Relaxed crystal structures

NaLaSi4 (P-3m1), relaxed in r2SCAN:
{"group": "P-3m1", "cell": {"a": 3.911, "c": 10.131}, "sites": [["La", "1a", 0, 0, 0], ["Na", "1b", 0, 0, 0.5], ["Si", "2d", "1/3", "2/3", 0.2059], ["Si", "2d", "1/3", "2/3", 0.7167]]}

KLaBe2Si2 (P-3m1), relaxed in r2SCAN:
{"group": "P-3m1", "cell": {"a": 4.032, "c": 9.571}, "sites": [["La", "1a", 0, 0, 0], ["K", "1b", 0, 0, 0.5], ["Si", "2d", "1/3", "2/3", 0.219], ["Be", "2d", "1/3", "2/3", 0.7752]]}

NaLa2Th3 (P-3m1), relaxed in r2SCAN:
{"group": "P-3m1", "cell": {"a": 3.602, "c": 18.442}, "sites": [["Th", "1a", 0, 0, 0], ["Na", "1b", 0, 0, 0.5], ["Th", "2d", "1/3", "2/3", 0.1559], ["La", "2d", "1/3", "2/3", 0.6865]]}

NaLa2Zr3 (P-3m1), relaxed in r2SCAN:
{"group": "P-3m1", "cell": {"a": 3.365, "c": 17.538}, "sites": [["Zr", "1a", 0, 0, 0], ["Na", "1b", 0, 0, 0.5], ["Zr", "2d", "1/3", "2/3", 0.1432], ["La", "2d", "1/3", "2/3", 0.6983]]}

NaLa2Sc3 (P-3m1), relaxed in r2SCAN:
{"group": "P-3m1", "cell": {"a": 3.452, "c": 17.733}, "sites": [["Sc", "1a", 0, 0, 0], ["Na", "1b", 0, 0, 0.5], ["Sc", "2d", "1/3", "2/3", 0.147], ["La", "2d", "1/3", "2/3", 0.694]]}

NaLa2Th2Pa (P-3m1), relaxed in r2SCAN:
{"group": "P-3m1", "cell": {"a": 3.533, "c": 18.249}, "sites": [["Pa", "1a", 0, 0, 0], ["Na", "1b", 0, 0, 0.5], ["Th", "2d", "1/3", "2/3", 0.1502], ["La", "2d", "1/3", "2/3", 0.6903]]}

NaLa2Th2B (P-3m1), relaxed in r2SCAN:
{"group": "P-3m1", "cell": {"a": 3.739, "c": 15.735}, "sites": [["B", "1a", 0, 0, 0], ["Na", "1b", 0, 0, 0.5], ["Th", "2d", "1/3", "2/3", 0.0987], ["La", "2d", "1/3", "2/3", 0.7126]]}

NaLa2Th2Os (P-3m1), relaxed in PBEsol:
{"group": "P-3m1", "cell": {"a": 3.847, "c": 15.512}, "sites": [["Os", "1a", 0, 0, 0], ["Na", "1b", 0, 0, 0.5], ["Th", "2d", "1/3", "2/3", 0.1077], ["La", "2d", "1/3", "2/3", 0.7071]]}

NaLa2Lu3 (P-3m1), relaxed in r2SCAN:
{"group": "P-3m1", "cell": {"a": 3.553, "c": 18.141}, "sites": [["Lu", "1a", 0, 0, 0], ["Na", "1b", 0, 0, 0.5], ["Lu", "2d", "1/3", "2/3", 0.1538], ["La", "2d", "1/3", "2/3", 0.6872]]}

NaLa2Lu3 (P-3m1), relaxed in PBEsol:
{"group": "P-3m1", "cell": {"a": 3.473, "c": 17.691}, "sites": [["Lu", "1a", 0, 0, 0], ["Na", "1b", 0, 0, 0.5], ["Lu", "2d", "1/3", "2/3", 0.1543], ["La", "2d", "1/3", "2/3", 0.6858]]}

NaLa2Lu3 (P-6m2), relaxed in r2SCAN:
{"group": "P-6m2", "cell": {"a": 3.566, "c": 18.088}, "sites": [["Lu", "1a", 0, 0, 0], ["Lu", "2h", "1/3", "2/3", 0.1519], ["La", "2g", 0, 0, 0.3087], ["Na", "1d", "1/3", "2/3", 0.5]]}
